Relaxed crystal structures

K4BaTa6Si4O26 (Amm2), relaxed in r2SCAN:
{"group": "Amm2", "cell": {"a": 7.767, "b": 15.665, "c": 9.115}, "sites": [["K", "4d", 0, 0.2011, 0], ["K", "4e", 0.5, 0.1999, 0.0028], ["Ba", "2a", 0, 0, 0.5961], ["Ta", "4c", 0.2507, 0, 0.9655], ["Ta", "8f", 0.2523, 0.1195, 0.3193], ["Si", "8f", 0.2906, 0.164, 0.7007], ["O", "2a", 0, 0, 0.9789], ["O", "2b", 0.5, 0, 0.9316], ["O", "4c", 0.2652, 0, 0.3761], ["O", "4d", 0, 0.1138, 0.3179], ["O", "4e", 0.5, 0.1399, 0.3382], ["O", "4e", 0.5, 0.1639, 0.7021], ["O", "8f", 0.2183, 0.0891, 0.8049], ["O", "8f", 0.221, 0.1512, 0.5357], ["O", "8f", 0.2287, 0.2447, 0.2638], ["O", "8f", 0.2693, 0.0897, 0.1126]]}
